Relaxed structures from a DFT study of interstitial O in amorphous In-Ga-Zn oxide (In:Ga:Zn = 4:2:3)

They can include metastable forms and reference structures, such as a clean host or a free molecule. Learned potentials proposed many of the starting structures, and made any amorphous part.

A periodic cell (Ga16In32O97Zn24), relaxed in r2SCAN:
169
Lattice="12.9624 0 0 0 12.9624 0 0 0 12.9624" pbc="T T T"
Ga 0.827 9.075 0.007
In 1.093 5.631 0.273
O 2.357 10.07 0.291
Zn 4.601 4.227 0.502
Zn 1.55 11.833 0.618
O 9.568 12.292 0.629
Zn 2.648 1.671 0.657
O 12.638 12.013 0.745
O 9.693 5.132 0.927
Zn 4.917 11.806 0.872
Ga 9.622 1.108 0.991
In 6.299 1.703 1.011
O 12.86 4.103 1.176
O 12.469 9.074 1.247
O 3.076 12.75 1.24
In 9.719 7.336 1.324
O 4.055 7.379 1.31
Zn 5.923 6.719 1.405
O 7.6 7.615 1.354
In 11.029 10.768 1.367
O 11.259 1.709 1.478
O 6.266 3.67 1.487
In 7.507 9.653 1.45
O 1.057 1.823 1.747
Zn 3.464 9.221 1.72
O 5.238 10.105 1.852
Zn 11.182 4.774 1.994
O 9.602 9.417 2.134
O 8.218 1.276 2.212
O 1.151 6.385 2.154
O 5.551 0.146 2.253
O 3.705 4.403 2.354
In 12.648 0.301 2.54
O 11.187 6.764 2.695
In 3.085 6.416 2.913
Ga 0.35 3.211 2.954
In 0.066 7.971 2.983
Zn 7.318 12.667 3.027
Ga 6.253 4.192 3.227
O 6.032 6.005 3.236
O 2.217 8.754 3.158
O 7.545 10.788 3.239
O 11.16 11.951 3.162
In 3.362 12.749 3.25
O 11.741 4.044 3.703
Ga 3.384 3.254 3.764
O 1.287 12.164 3.847
Zn 8.639 1.963 4.014
O 7.834 3.745 4.02
In 5.644 10.232 4.016
O 12.902 1.712 4.128
O 1.68 3.883 4.09
Zn 9.083 9.747 4.053
O 3.24 1.488 4.352
Zn 11.204 5.848 4.421
O 12.586 9.499 4.38
Zn 1.783 10.238 4.373
O 3.816 11.129 4.428
O 5.112 3.37 4.486
Ga 6.646 7.124 4.538
O 8.242 8.055 4.63
O 5.226 8.281 4.58
O 7.361 0.585 4.813
O 2.928 6.316 4.959
O 12.898 6.7 4.991
In 11.747 11.348 5.054
Zn 11.539 2.566 5.205
In 1.277 0.65 5.519
In 5.708 1.686 5.52
O 9.685 2.292 5.593
In 1.235 5.217 5.619
O 9.694 10.86 5.574
O 9.903 5.605 5.764
O 6.38 10.977 5.832
In 8.204 4.292 5.939
In 3.578 8.031 5.93
Zn 8.031 11.97 5.904
O 6.97 6.134 6.132
O 12.301 0.058 6.168
In 12.891 8.389 6.245
O 1.847 9.276 6.174
Zn 4.199 11.424 6.421
O 12.557 3.777 6.529
In 8.923 7.353 6.526
O 4.795 0.398 6.801
O 2.355 12.165 6.879
O 1.938 1.941 7.02
O 6.929 2.728 6.973
O 10.886 7.936 7.029
O 12.353 10.349 7
O 4.348 9.576 7.123
Zn 10.981 4.632 7.217
Zn 6.411 9.717 7.311
O 4.365 6.769 7.511
O 8.366 9.229 7.53
In 9.015 1.882 7.636
O 1.853 4.811 7.555
In 10.342 9.964 7.573
O 9.204 3.982 7.745
Ga 0.907 3.222 7.814
O 8 12.922 7.785
Zn 3.199 0.785 7.928
Ga 6.284 6.462 7.923
In 1.257 10.764 7.928
Zn 11.789 12.908 8.03
Zn 6.065 0.165 8.266
O 0.283 7.711 8.275
O 10.816 1.549 8.493
O 8.215 6.58 8.468
O 5.895 11.249 8.577
In 3.57 5.223 8.686
O 6.197 8.188 8.687
O 10.412 11.647 8.698
Ga 6.444 3.135 8.787
O 5.784 4.84 8.757
Ga 11.493 7.341 8.825
O 11.025 5.536 8.943
In 4.163 8.625 9.055
O 0.218 12.198 9.25
O 5.526 1.655 9.329
Ga 8.745 12.025 9.251
O 0.379 2.65 9.445
Zn 9.02 5.03 9.373
O 2.243 9.674 9.487
O 8.052 2.624 9.642
In 8.22 8.478 9.582
O 10.382 8.726 9.558
O 5.053 10.655 9.6
O 3.174 0.33 9.805
O 3.304 3.546 9.821
O 3.127 6.895 10
Zn 11.444 2.258 10.088
In 1.165 7.825 10.192
In 1.226 0.891 10.322
O 8.096 10.623 10.277
Zn 11.968 5.191 10.637
O 12.155 7.177 10.694
O 8.979 0.047 10.817
In 4.666 1.01 11.141
In 3.065 10.845 11.133
Ga 8.092 1.625 11.161
Ga 2.215 3.862 11.191
O 8.511 5.082 11.213
O 0.765 4.983 11.269
O 7.176 8.226 11.336
In 6.165 10.094 11.329
In 12.351 11.723 11.309
O 12.179 0.91 11.374
Ga 11.123 8.751 11.353
O 4.297 9.003 11.352
O 12.928 9.578 11.368
O 11.163 3.625 11.537
O 1.502 12.131 11.634
Zn 7.334 6.434 11.882
O 10.621 10.609 11.923
O 4.723 11.887 11.938
O 6.606 1.064 12.034
O 1.621 2.274 12
Ga 8.939 11.493 11.994
In 3.843 7.02 12.098
O 1.645 7.533 12.328
Ga 9.541 4.136 12.386
O 9.963 7.849 12.364
O 8.969 2.352 12.646
O 3.018 4.961 12.55
O 5.608 5.892 12.59
O 7.346 10.929 12.842
O 4.356 2.197 12.929
In 12.578 2.369 12.903

A periodic cell (Ga16In32O97Zn24), relaxed in HSE06:
169
Lattice="12.9624 0 0 0 12.9624 0 0 0 12.9624" pbc="T T T"
Ga 0.826 9.062 0.009
In 1.094 5.63 0.27
O 2.359 10.054 0.284
Zn 4.585 4.218 0.516
Zn 2.632 1.65 0.645
Zn 1.551 11.815 0.614
O 9.569 12.283 0.62
O 12.64 12.008 0.745
O 9.694 5.143 0.913
Zn 4.905 11.807 0.874
Ga 9.617 1.1 0.98
In 6.286 1.704 1.012
O 12.862 4.106 1.171
In 9.702 7.346 1.324
O 4.048 7.365 1.32
O 12.488 9.096 1.262
O 3.065 12.741 1.257
Zn 5.93 6.724 1.417
O 7.596 7.648 1.382
In 11.033 10.772 1.366
O 11.257 1.693 1.456
O 6.239 3.652 1.516
In 7.512 9.675 1.462
O 1.033 1.822 1.74
Zn 3.469 9.21 1.725
O 5.238 10.109 1.864
Zn 11.197 4.809 1.972
O 1.139 6.409 2.131
O 9.602 9.433 2.128
O 5.55 0.154 2.239
O 8.223 1.274 2.205
O 3.715 4.412 2.39
In 12.638 0.303 2.533
O 11.176 6.781 2.691
In 3.056 6.412 2.906
Ga 0.329 3.204 2.95
In 0.059 7.983 2.983
Zn 7.304 12.678 3.028
O 2.203 8.757 3.147
O 6.057 5.998 3.246
O 7.533 10.791 3.245
O 11.185 11.935 3.158
Ga 6.202 4.182 3.252
In 3.339 12.74 3.258
O 11.723 4.05 3.685
Ga 3.345 3.242 3.772
O 1.278 12.151 3.849
Zn 8.636 1.968 4.013
In 5.644 10.227 4.023
O 12.874 1.708 4.12
O 7.766 3.713 4.069
O 1.653 3.907 4.074
Zn 9.076 9.74 4.052
O 3.127 1.483 4.303
Zn 11.213 5.854 4.416
O 12.583 9.484 4.397
Zn 1.779 10.225 4.38
O 3.83 11.137 4.422
O 5.071 3.316 4.493
Ga 6.654 7.119 4.548
O 8.248 8.046 4.645
O 5.245 8.285 4.603
O 7.372 0.582 4.816
O 2.92 6.337 4.945
O 12.902 6.7 5.004
In 11.753 11.331 5.049
Zn 11.531 2.603 5.195
In 1.261 0.644 5.502
In 5.772 1.707 5.555
O 9.68 2.306 5.601
In 1.244 5.227 5.615
O 9.708 10.852 5.568
O 9.903 5.612 5.762
O 6.381 10.974 5.83
In 8.223 4.297 5.948
In 3.589 8.026 5.936
Zn 8.035 11.966 5.913
O 6.979 6.127 6.138
O 12.319 0.015 6.165
O 1.858 9.258 6.172
In 12.906 8.386 6.254
Zn 4.198 11.424 6.418
O 12.556 3.791 6.532
In 8.932 7.352 6.53
O 4.801 0.423 6.786
O 2.357 12.156 6.885
O 1.913 1.93 6.995
O 6.946 2.742 6.996
O 10.893 7.935 7.032
O 12.37 10.33 7.015
O 4.343 9.569 7.133
Zn 10.985 4.654 7.225
Zn 6.408 9.72 7.312
O 1.874 4.795 7.528
O 4.368 6.761 7.505
O 8.378 9.225 7.522
In 9.022 1.894 7.649
In 10.352 9.954 7.561
O 9.214 3.985 7.747
Ga 0.912 3.219 7.798
O 8 12.938 7.788
Zn 3.19 0.793 7.906
Ga 6.284 6.456 7.919
In 1.256 10.778 7.94
Zn 11.785 12.898 8.027
Zn 6.059 0.166 8.264
O 0.294 7.705 8.275
O 10.804 1.532 8.508
O 8.217 6.589 8.459
O 5.883 11.244 8.589
In 3.564 5.243 8.683
O 6.194 8.182 8.676
O 10.393 11.639 8.658
Ga 6.447 3.139 8.806
O 5.787 4.842 8.761
Ga 11.506 7.351 8.828
O 11.031 5.552 8.95
In 4.173 8.636 9.058
Ga 8.745 12.024 9.242
O 0.216 12.196 9.263
O 5.551 1.651 9.354
O 0.393 2.638 9.427
Zn 9.032 5.049 9.368
O 2.253 9.685 9.494
O 8.055 2.624 9.648
In 8.23 8.483 9.557
O 10.385 8.722 9.558
O 5.081 10.656 9.604
O 3.17 0.397 9.797
O 3.302 3.594 9.826
O 3.132 6.917 9.996
Zn 11.469 2.25 10.088
In 1.175 7.842 10.185
In 1.229 0.89 10.327
O 8.102 10.616 10.26
Zn 11.971 5.207 10.646
O 12.176 7.194 10.684
O 8.954 0.037 10.812
In 4.669 0.998 11.145
Ga 8.085 1.621 11.161
Ga 2.212 3.865 11.196
O 8.513 5.073 11.207
In 3.072 10.81 11.168
O 0.762 4.979 11.285
O 7.2 8.206 11.302
Ga 11.134 8.765 11.345
In 6.187 10.065 11.316
In 12.376 11.727 11.324
O 12.203 0.909 11.382
O 4.318 8.992 11.356
O 12.937 9.584 11.378
O 11.164 3.63 11.536
O 1.524 12.122 11.627
Zn 7.295 6.405 11.835
O 10.637 10.628 11.897
O 4.714 11.883 11.935
O 6.602 1.079 12.046
O 1.61 2.282 11.998
Ga 8.948 11.486 11.981
In 3.834 7.018 12.105
O 1.647 7.529 12.319
Ga 9.542 4.133 12.383
O 10.02 7.864 12.393
O 8.976 2.348 12.636
O 3.01 4.965 12.56
O 5.593 5.9 12.6
O 7.361 10.891 12.819
O 4.345 2.185 12.923
In 12.576 2.373 12.904

A periodic cell (Ga16In32O97Zn24, charge -1, net moment 1 μB), relaxed in r2SCAN:
169
Lattice="12.9624 0 0 0 12.9624 0 0 0 12.9624" pbc="T T T"
O 2.378 10.064 0.247
In 1.124 5.64 0.271
Zn 4.64 4.248 0.496
Zn 1.535 11.851 0.549
Zn 2.686 1.668 0.659
O 9.536 12.272 0.717
Zn 5.009 11.766 0.757
O 12.68 12.03 0.874
Ga 9.624 1.109 0.981
In 6.359 1.701 0.958
O 9.735 5.117 0.992
O 3.118 12.72 1.144
O 12.906 4.08 1.174
O 7.612 7.558 1.198
O 12.487 9.034 1.219
In 9.763 7.303 1.335
O 4.057 7.37 1.299
In 7.484 9.623 1.309
In 11.053 10.78 1.345
Zn 5.914 6.679 1.422
O 11.264 1.707 1.48
O 6.284 3.661 1.49
Zn 3.474 9.223 1.704
O 1.105 1.808 1.759
O 5.257 10.074 1.808
Zn 11.244 4.755 2.014
O 9.592 9.376 2.04
O 5.591 0.107 2.161
O 8.214 1.267 2.208
O 1.174 6.352 2.17
O 3.749 4.375 2.382
In 12.652 0.283 2.584
O 11.211 6.766 2.737
Ga 0.422 3.2 2.945
In 3.114 6.392 2.917
In 0.097 7.957 2.977
Zn 7.346 12.614 2.966
O 2.237 8.747 3.142
Ga 6.279 4.142 3.245
O 6.048 5.964 3.239
O 7.561 10.717 3.183
O 11.134 11.936 3.187
In 3.398 12.707 3.164
O 11.827 4.063 3.723
Ga 3.438 3.198 3.785
O 1.34 12.146 3.824
Zn 9.119 9.609 3.94
Zn 8.623 1.938 3.997
O 7.871 3.75 4.043
In 5.695 10.179 4.004
O 12.949 1.708 4.129
O 1.74 3.846 4.117
O 3.276 1.415 4.334
Zn 1.765 10.226 4.349
O 12.647 9.483 4.377
O 3.879 11.108 4.373
O 5.169 3.26 4.498
Zn 11.202 5.84 4.462
Ga 6.633 7.073 4.567
O 8.24 7.977 4.618
O 5.216 8.238 4.557
O 7.39 0.496 4.791
O 2.931 6.319 4.961
O 12.903 6.691 5.019
In 11.723 11.293 5.054
Zn 11.584 2.588 5.176
In 1.321 0.624 5.501
O 9.737 2.271 5.516
O 9.776 10.562 5.489
In 5.758 1.565 5.588
In 1.243 5.201 5.617
O 9.915 5.602 5.826
Zn 8.11 11.762 5.784
In 3.584 8.037 5.93
O 6.416 10.885 5.871
In 8.223 4.277 5.984
O 12.323 0.022 6.135
O 6.965 6.106 6.153
O 1.837 9.264 6.171
In 12.856 8.38 6.27
Zn 4.203 11.399 6.35
O 12.566 3.751 6.549
In 8.925 7.388 6.558
O 2.395 12.159 6.806
O 4.883 0.258 6.897
O 1.98 1.915 7.024
O 6.979 2.673 6.957
O 12.337 10.345 7.025
O 10.87 7.966 7.087
O 4.339 9.594 7.146
Zn 10.978 4.582 7.273
O 9.157 12.383 7.279
In 9.049 1.708 7.456
O 1.876 4.782 7.544
O 4.349 6.788 7.525
Zn 6.393 9.872 7.546
O 8.38 9.258 7.616
In 10.336 10.049 7.697
Ga 0.936 3.191 7.818
O 9.238 3.832 7.766
Zn 3.239 0.753 7.942
Ga 6.29 6.437 7.943
In 1.31 10.754 7.856
Zn 11.84 12.895 7.996
O 0.268 7.654 8.283
O 8.214 6.528 8.483
Zn 5.923 12.796 8.542
O 10.698 1.368 8.616
O 7.769 0.43 8.666
O 5.748 4.775 8.658
In 3.585 5.193 8.68
O 6.197 8.156 8.724
Ga 6.446 3.055 8.775
Ga 11.47 7.294 8.849
O 10.996 5.495 8.976
In 4.157 8.593 9.029
O 5.673 10.989 9.101
O 0.385 12.264 9.102
O 10.804 11.515 9.186
O 5.409 1.64 9.261
Ga 9.088 12.23 9.348
O 0.335 2.616 9.421
Zn 8.916 4.895 9.427
O 2.256 9.664 9.436
In 8.243 8.454 9.617
O 10.384 8.684 9.603
O 3.168 0.271 9.826
O 3.265 3.521 9.82
O 7.926 2.95 9.893
O 3.129 6.869 10.009
Zn 11.412 2.208 10.111
In 1.154 7.798 10.185
In 1.231 0.881 10.332
O 8.294 10.771 10.277
Zn 11.938 5.146 10.668
O 12.154 7.128 10.725
O 9.218 0.173 11.012
In 6.225 10.341 11.044
In 12.233 11.651 10.972
In 4.66 1.058 11.119
In 3.013 10.84 11.111
Ga 8.114 1.65 11.151
Ga 2.226 3.86 11.219
O 4.368 9.102 11.16
O 0.754 4.95 11.296
O 8.608 5.278 11.306
O 12.921 9.536 11.306
O 12.212 0.857 11.354
O 7.182 8.425 11.357
Ga 11.116 8.712 11.388
O 11.134 3.576 11.571
O 1.383 12.04 11.569
O 4.723 11.875 11.805
O 6.617 1.01 11.982
O 1.638 2.254 12.006
O 10.655 10.574 12.038
Ga 8.969 11.52 12.027
Zn 7.492 6.673 12.063
In 3.902 7.065 12.062
O 1.683 7.544 12.315
Ga 9.512 4.161 12.422
O 9.927 7.802 12.362
O 3.05 4.969 12.551
O 5.657 5.957 12.558
O 8.886 2.4 12.721
O 7.289 11.005 12.793
O 4.385 2.219 12.913
In 12.587 2.323 12.905
Ga 0.83 9.093 12.929

A periodic cell (Ga16In32O97Zn24, charge -1, net moment 1 μB), relaxed in HSE06:
169
Lattice="12.9624 0 0 0 12.9624 0 0 0 12.9624" pbc="T T T"
O 2.378 10.049 0.238
In 1.125 5.636 0.268
Zn 4.626 4.237 0.51
Zn 1.53 11.834 0.538
Zn 2.667 1.647 0.65
O 9.539 12.269 0.704
Zn 4.989 11.762 0.761
O 12.684 12.026 0.892
Ga 9.618 1.106 0.976
In 6.342 1.699 0.968
O 9.739 5.133 0.985
O 12.909 4.081 1.169
O 7.606 7.588 1.197
O 12.499 9.052 1.223
O 3.104 12.708 1.162
In 9.75 7.315 1.333
O 4.045 7.357 1.308
In 7.487 9.643 1.329
In 11.054 10.786 1.338
Zn 5.915 6.692 1.437
O 11.262 1.692 1.464
O 6.255 3.64 1.519
Zn 3.475 9.213 1.706
O 1.081 1.808 1.753
O 5.258 10.073 1.821
Zn 11.263 4.791 1.996
O 9.59 9.389 2.039
O 5.585 0.109 2.146
O 1.161 6.374 2.148
O 8.216 1.264 2.203
O 3.763 4.392 2.422
In 12.64 0.282 2.584
O 11.202 6.785 2.734
Ga 0.402 3.191 2.943
In 3.083 6.393 2.914
In 0.088 7.97 2.969
Zn 7.324 12.624 2.968
O 2.221 8.75 3.13
O 6.077 5.965 3.249
O 7.548 10.719 3.197
O 11.151 11.917 3.185
In 3.37 12.698 3.172
Ga 6.232 4.138 3.27
O 11.812 4.065 3.706
Ga 3.407 3.192 3.795
O 1.331 12.131 3.832
Zn 9.117 9.603 3.947
Zn 8.609 1.944 4
In 5.692 10.175 4.014
O 12.927 1.702 4.125
O 7.814 3.73 4.082
O 1.716 3.868 4.103
O 3.186 1.416 4.285
O 12.645 9.464 4.391
Zn 1.755 10.21 4.356
O 3.895 11.121 4.37
O 5.133 3.221 4.513
Zn 11.211 5.845 4.457
Ga 6.64 7.071 4.582
O 8.243 7.973 4.641
O 5.231 8.243 4.584
O 7.381 0.499 4.788
O 2.921 6.342 4.952
O 12.908 6.683 5.034
In 11.726 11.271 5.048
Zn 11.577 2.618 5.167
In 1.305 0.609 5.489
O 9.731 2.284 5.521
O 9.789 10.558 5.493
In 5.801 1.585 5.625
In 1.255 5.208 5.616
O 9.91 5.608 5.819
Zn 8.108 11.759 5.776
In 3.593 8.035 5.943
O 6.412 10.883 5.875
In 8.232 4.283 5.99
O 12.338 12.938 6.129
O 6.968 6.099 6.16
O 1.844 9.248 6.174
In 12.868 8.37 6.276
Zn 4.203 11.402 6.351
O 12.564 3.763 6.552
In 8.936 7.386 6.565
O 2.391 12.148 6.811
O 4.882 0.28 6.892
O 1.954 1.898 7.001
O 6.99 2.69 6.978
O 12.353 10.321 7.035
O 10.879 7.958 7.091
O 4.329 9.591 7.161
Zn 10.978 4.605 7.276
O 9.167 12.413 7.251
In 9.072 1.731 7.467
O 1.9 4.759 7.52
O 4.343 6.784 7.529
O 8.4 9.257 7.615
Zn 6.39 9.873 7.55
In 10.354 10.034 7.692
Ga 0.937 3.184 7.802
O 9.241 3.844 7.765
Zn 3.224 0.753 7.927
Ga 6.29 6.432 7.94
In 1.313 10.75 7.859
Zn 11.843 12.889 7.989
O 0.28 7.648 8.283
O 8.215 6.537 8.475
Zn 5.934 12.806 8.537
O 7.803 0.409 8.612
O 10.716 1.375 8.61
O 5.747 4.779 8.662
In 3.582 5.203 8.681
O 6.197 8.153 8.703
Ga 6.451 3.062 8.793
Ga 11.484 7.298 8.852
O 11.003 5.506 8.982
In 4.166 8.589 9.034
O 5.696 10.995 9.111
O 0.383 12.252 9.111
O 10.794 11.51 9.162
O 5.446 1.635 9.292
Ga 9.09 12.227 9.349
O 0.358 2.605 9.41
Zn 8.923 4.91 9.429
O 2.265 9.668 9.44
In 8.253 8.456 9.594
O 10.39 8.678 9.603
O 3.166 0.328 9.825
O 3.27 3.56 9.832
O 7.936 2.947 9.897
O 3.131 6.879 10.011
Zn 11.441 2.2 10.112
In 1.163 7.808 10.178
In 1.233 0.874 10.339
O 8.303 10.771 10.275
Zn 11.944 5.156 10.674
O 12.175 7.14 10.715
O 9.194 0.175 11.005
In 6.239 10.328 11.038
In 12.247 11.647 10.957
In 4.667 1.051 11.123
In 3.02 10.81 11.132
Ga 8.108 1.66 11.164
Ga 2.22 3.857 11.223
O 4.378 9.091 11.156
O 0.754 4.947 11.308
O 8.608 5.278 11.311
O 7.193 8.411 11.313
O 12.929 9.538 11.307
O 12.228 0.846 11.358
Ga 11.128 8.721 11.38
O 11.139 3.58 11.572
O 1.399 12.025 11.557
O 4.72 11.864 11.799
O 6.614 1.03 12.002
O 1.622 2.256 12.005
Zn 7.458 6.663 12.044
O 10.674 10.592 12.02
Ga 8.977 11.515 12.017
In 3.89 7.054 12.067
O 1.683 7.538 12.307
Ga 9.517 4.166 12.424
O 9.976 7.812 12.381
O 3.04 4.965 12.562
O 5.639 5.966 12.572
O 8.899 2.406 12.719
O 7.306 10.972 12.778
O 4.37 2.205 12.909
In 12.583 2.322 12.909
Ga 0.829 9.081 12.925

A periodic cell (Ga16In32O97Zn24, charge -2), relaxed in r2SCAN:
169
Lattice="12.9624 0 0 0 12.9624 0 0 0 12.9624" pbc="T T T"
O 2.383 10.058 0.243
In 1.116 5.639 0.298
Zn 4.633 4.241 0.479
Zn 1.552 11.852 0.542
Zn 2.717 1.674 0.655
Zn 5.061 11.78 0.74
O 9.526 12.244 0.747
Ga 9.625 1.1 0.904
In 6.466 1.726 0.855
O 12.697 12.005 0.891
O 9.708 5.059 1.012
O 3.135 12.724 1.135
O 12.904 4.073 1.214
O 7.609 7.545 1.188
O 12.496 9.021 1.232
In 9.759 7.26 1.343
O 4.054 7.377 1.292
In 7.503 9.616 1.288
O 11.264 1.698 1.43
Zn 5.906 6.672 1.413
In 11.057 10.768 1.357
O 6.29 3.664 1.475
Zn 3.482 9.238 1.705
O 1.134 1.81 1.769
O 5.266 10.078 1.801
Zn 11.209 4.695 2.041
O 9.601 9.347 2.036
O 5.647 0.145 2.093
O 8.258 1.284 2.192
O 1.176 6.354 2.191
O 3.719 4.38 2.354
In 12.666 0.29 2.571
O 11.199 6.732 2.755
In 3.123 6.406 2.917
Zn 7.375 12.622 2.93
Ga 0.434 3.193 2.961
In 0.083 7.947 2.994
Ga 6.336 4.133 3.23
O 6.058 5.952 3.227
O 2.252 8.752 3.15
O 7.576 10.716 3.151
O 11.152 11.949 3.188
In 3.421 12.713 3.151
Ga 3.465 3.21 3.771
O 11.825 4.038 3.753
O 1.372 12.161 3.826
Zn 9.116 9.588 3.929
Zn 8.655 1.922 3.992
In 5.722 10.18 3.993
O 0.004 1.697 4.135
O 7.911 3.745 4.057
O 1.757 3.827 4.136
O 3.35 1.42 4.338
Zn 1.757 10.239 4.338
O 12.652 9.494 4.372
O 3.917 11.128 4.369
O 5.197 3.286 4.48
Zn 11.186 5.811 4.489
O 5.222 8.233 4.541
Ga 6.635 7.057 4.564
O 8.248 7.946 4.611
O 7.404 0.485 4.773
O 2.919 6.332 4.958
O 12.884 6.698 5.027
In 11.714 11.306 5.059
Zn 11.591 2.533 5.216
In 1.354 0.625 5.524
In 5.754 1.554 5.542
O 9.735 2.223 5.545
O 9.78 10.538 5.451
In 1.227 5.204 5.604
Zn 8.148 11.765 5.823
O 9.914 5.562 5.871
In 3.577 8.069 5.905
O 6.454 10.866 5.85
In 8.228 4.228 6.024
O 12.347 0.033 6.139
O 6.959 6.088 6.149
O 1.828 9.284 6.165
In 12.839 8.399 6.277
Zn 4.241 11.422 6.354
O 12.561 3.719 6.566
In 8.929 7.369 6.562
O 2.439 12.186 6.81
O 4.968 0.242 6.903
O 2.031 1.926 7.042
O 6.962 2.63 6.964
O 12.328 10.366 7.021
O 10.856 7.991 7.086
O 4.345 9.614 7.137
Zn 10.959 4.498 7.331
O 9.161 12.309 7.371
In 9.007 1.594 7.476
O 1.847 4.801 7.528
O 4.316 6.831 7.511
Zn 6.404 9.895 7.545
O 8.373 9.236 7.61
In 10.294 10.121 7.673
Ga 0.953 3.187 7.828
O 9.212 3.755 7.818
In 1.316 10.793 7.833
Ga 6.27 6.451 7.924
Zn 3.352 0.822 7.979
Zn 11.826 12.889 8.001
O 0.253 7.661 8.278
O 8.186 6.509 8.486
O 10.731 1.406 8.583
O 5.682 4.794 8.592
Zn 6.039 12.881 8.571
In 3.548 5.225 8.658
O 6.185 8.164 8.721
Ga 6.379 3.074 8.77
Ga 11.45 7.295 8.838
O 10.976 5.498 8.979
In 4.138 8.595 9.008
O 7.777 0.668 9.085
O 5.731 11.054 9.073
O 0.395 12.276 9.089
O 5.234 1.706 9.179
O 10.826 11.514 9.228
Ga 9.079 12.249 9.341
O 0.342 2.617 9.429
O 2.247 9.681 9.414
Zn 8.832 4.865 9.457
In 8.24 8.447 9.61
O 10.372 8.68 9.61
O 3.158 0.214 9.842
O 3.182 3.561 9.786
O 7.721 3.153 10.034
O 3.095 6.883 10.003
Zn 11.406 2.195 10.12
In 1.131 7.84 10.178
In 1.232 0.875 10.326
O 8.302 10.78 10.28
Zn 11.867 5.157 10.699
O 12.15 7.125 10.72
Ga 8.059 1.553 10.922
In 6.231 10.361 11.02
In 12.214 11.655 10.964
O 9.329 0.161 11.067
In 4.652 1.047 11.096
O 4.363 9.112 11.127
In 3.009 10.862 11.085
Ga 2.186 3.866 11.216
O 8.671 5.348 11.342
O 12.927 9.528 11.309
O 12.234 0.863 11.357
O 0.663 4.874 11.382
O 7.182 8.437 11.354
Ga 11.111 8.708 11.389
O 11.088 3.552 11.58
O 1.362 12.027 11.569
O 4.722 11.857 11.798
O 6.607 0.95 11.894
O 1.658 2.24 12.009
In 3.885 7.073 12.05
Ga 8.987 11.519 12.026
Zn 7.494 6.689 12.072
O 10.665 10.557 12.06
O 1.672 7.534 12.317
Ga 9.442 4.106 12.428
O 9.943 7.801 12.389
O 3.034 4.976 12.534
O 5.643 5.966 12.543
O 8.785 2.351 12.664
O 7.29 11.006 12.784
O 4.413 2.23 12.883
In 12.599 2.355 12.887
Ga 0.832 9.091 12.936
